Relaxed structures: P-6m2 GaSe(0001) on R-3m CaUO4(01-12)

2 cells of GaSe(0001) on 1 of CaUO4(01-12), with [1-210] along [2-1-10]; the film is strained by +2.6% and −3.5% in the plane and +0.4% along its normal. The learned potential PET-MAD placed the film on the substrate, for up to three pairs of terminations. DFT then relaxed up to 6 Å on each side of the interface, with the rest of the substrate held and the rest of the film rigid, and the same atoms of each slab alone.

The interface (6 Ca, 16 Ga, 24 O, 16 Se and 6 U atoms), relaxed in r2SCAN+rVV10:
68
Lattice="3.8572 0 0 0 6.286 0 0 0 64" pbc="T T F"
O 1.937 2.618 7.618
O 3.853 5.2 7.727
Ca 1.928 0.322 8.497
U 3.85 3.437 8.507
O 0.003 1.591 9.194
O 1.924 4.394 9.368
O 3.855 3.753 10.789
O 1.927 0.228 10.908
Ca 3.855 1.531 11.63
U 1.925 4.672 11.613
O 1.927 2.833 12.329
O 0 5.576 12.469
O 1.929 4.998 13.879
O 0 1.436 14.038
Ca 1.929 2.736 14.736
U 0 5.879 14.736
O 0 4.035 15.434
O 1.929 0.473 15.593
O 0 6.182 17.003
O 1.929 2.619 17.161
U 1.929 0.776 17.86
Ca 0 3.919 17.86
O 1.929 5.219 18.558
O 0 1.657 18.717
O 1.93 1.08 20.134
O 0.004 3.807 20.278
U 0.003 1.968 20.987
Ca 1.935 5.112 20.975
O 0.007 0.121 21.694
O 1.932 2.87 21.839
O 0.002 2.26 23.232
O 1.957 5.024 23.415
Ca 0.023 0.008 24.101
U 1.933 3.18 24.101
O 1.937 1.395 24.843
O 0.059 3.993 24.982
Se 0.066 0.231 27.468
Se 1.996 3.374 27.486
Ga 0.069 2.373 28.624
Ga 1.996 5.516 28.626
Ga 0.077 2.373 31.056
Ga 2.006 5.519 31.059
Se 0.078 0.238 32.222
Se 2.007 3.381 32.222
Se 0.082 2.351 35.507
Se 2.011 5.494 35.507
Ga 2.01 1.341 36.671
Ga 0.081 4.484 36.671
Ga 2.01 1.343 39.102
Ga 0.081 4.486 39.102
Se 0.081 2.353 40.266
Se 2.01 5.496 40.266
Se 0.08 0.236 43.551
Se 2.009 3.379 43.551
Ga 0.08 2.371 44.715
Ga 2.008 5.514 44.715
Ga 0.079 2.373 47.147
Ga 2.007 5.516 47.147
Se 0.078 0.238 48.311
Se 2.007 3.381 48.311
Se 0.082 2.351 51.596
Se 2.011 5.494 51.596
Ga 2.011 1.344 52.761
Ga 0.082 4.487 52.761
Ga 2.012 1.345 55.199
Ga 0.083 4.488 55.199
Se 0.084 2.353 56.365
Se 2.013 5.495 56.365

The strained slab of P-6m2 GaSe(0001) alone (16 Ga and 16 Se atoms), relaxed in r2SCAN+rVV10:
32
Lattice="3.8572 0 0 0 6.286 0 0 0 43.2" pbc="T T F"
Se 0.103 0.251 7.142
Se 2.032 3.395 7.142
Ga 0.101 2.387 8.309
Ga 2.03 5.53 8.31
Ga 0.105 2.386 10.748
Ga 2.033 5.528 10.749
Se 0.105 0.25 11.914
Se 2.033 3.393 11.914
Se 0.109 2.363 15.2
Se 2.037 5.506 15.2
Ga 2.036 1.353 16.363
Ga 0.108 4.496 16.363
Ga 2.036 1.355 18.794
Ga 0.107 4.498 18.794
Se 0.107 2.365 19.958
Se 2.036 5.508 19.958
Se 0.107 0.248 23.244
Se 2.035 3.39 23.244
Ga 0.106 2.382 24.408
Ga 2.035 5.526 24.408
Ga 0.105 2.385 26.839
Ga 2.034 5.528 26.839
Se 0.105 0.25 28.003
Se 2.033 3.393 28.003
Se 0.109 2.363 31.289
Se 2.037 5.506 31.289
Ga 2.037 1.356 32.453
Ga 0.109 4.499 32.453
Ga 2.038 1.357 34.892
Ga 0.11 4.5 34.892
Se 0.111 2.364 36.058
Se 2.039 5.507 36.058

The interface (6 Ca, 16 Ga, 24 O, 16 Se and 6 U atoms), relaxed in r2SCAN+rVV10:
68
Lattice="3.8572 0 0 0 6.286 0 0 0 64" pbc="T T F"
O 1.937 2.618 7.62
O 3.853 5.2 7.729
Ca 1.928 0.322 8.498
U 3.85 3.437 8.509
O 0.003 1.591 9.196
O 1.924 4.394 9.37
O 3.855 3.753 10.791
O 1.927 0.228 10.91
Ca 3.855 1.531 11.632
U 1.925 4.672 11.615
O 1.927 2.833 12.331
O 0 5.576 12.471
O 1.929 4.998 13.88
O 0 1.436 14.039
Ca 1.929 2.736 14.738
U 0 5.879 14.738
O 0 4.035 15.436
O 1.929 0.473 15.595
O 0 6.182 17.004
O 1.929 2.619 17.163
U 1.929 0.776 17.861
Ca 0 3.919 17.861
O 1.929 5.219 18.56
O 0 1.657 18.719
O 1.931 1.081 20.136
O 0.003 3.807 20.279
U 0.003 1.968 20.987
Ca 1.933 5.113 20.976
O 0.005 0.121 21.695
O 1.932 2.872 21.841
O 0.003 2.26 23.233
O 1.945 5.026 23.416
Ca 0.013 0.01 24.099
U 1.934 3.182 24.1
O 1.935 1.398 24.845
O 0.031 3.994 24.982
Se 0.043 0.244 27.462
Se 1.973 3.386 27.48
Ga 0.045 2.385 28.617
Ga 1.973 5.529 28.619
Ga 0.046 2.38 31.049
Ga 1.975 5.526 31.052
Se 0.046 0.245 32.214
Se 1.975 3.388 32.214
Se 1.974 1.27 35.5
Se 0.046 4.413 35.5
Ga 0.045 0.263 36.664
Ga 1.974 3.405 36.664
Ga 0.044 0.265 39.095
Ga 1.972 3.408 39.095
Se 1.972 1.273 40.26
Se 0.043 4.416 40.26
Se 0.047 0.243 43.545
Se 1.976 3.386 43.545
Ga 0.046 2.376 44.709
Ga 1.975 5.519 44.709
Ga 0.046 2.378 47.139
Ga 1.975 5.521 47.139
Se 0.046 0.245 48.303
Se 1.975 3.388 48.303
Se 1.974 1.27 51.589
Se 0.046 4.413 51.589
Ga 0.046 0.264 52.753
Ga 1.974 3.407 52.753
Ga 0.046 0.263 55.191
Ga 1.975 3.406 55.191
Se 1.976 1.27 56.358
Se 0.047 4.413 56.358

The strained slab of P-6m2 GaSe(0001) alone (16 Ga and 16 Se atoms), relaxed in r2SCAN+rVV10:
32
Lattice="3.8572 0 0 0 6.286 0 0 0 43.2" pbc="T T F"
Se 0.08 0.281 7.142
Se 2.009 3.424 7.142
Ga 0.078 2.416 8.309
Ga 2.007 5.559 8.309
Ga 0.081 2.414 10.747
Ga 2.01 5.556 10.748
Se 0.081 0.278 11.914
Se 2.009 3.421 11.914
Se 2.009 1.304 15.2
Se 0.08 4.447 15.2
Ga 0.079 0.296 16.364
Ga 2.008 3.439 16.364
Ga 0.078 0.298 18.795
Ga 2.007 3.441 18.795
Se 2.006 1.306 19.959
Se 0.078 4.449 19.959
Se 0.082 0.276 23.244
Se 2.011 3.419 23.244
Ga 0.081 2.409 24.408
Ga 2.01 5.552 24.408
Ga 0.081 2.411 26.839
Ga 2.009 5.554 26.839
Se 0.081 0.278 28.003
Se 2.009 3.421 28.003
Se 2.009 1.304 31.289
Se 0.08 4.447 31.289
Ga 0.08 0.297 32.452
Ga 2.009 3.441 32.452
Ga 0.081 0.296 34.891
Ga 2.009 3.439 34.891
Se 2.01 1.304 36.058
Se 0.082 4.447 36.058
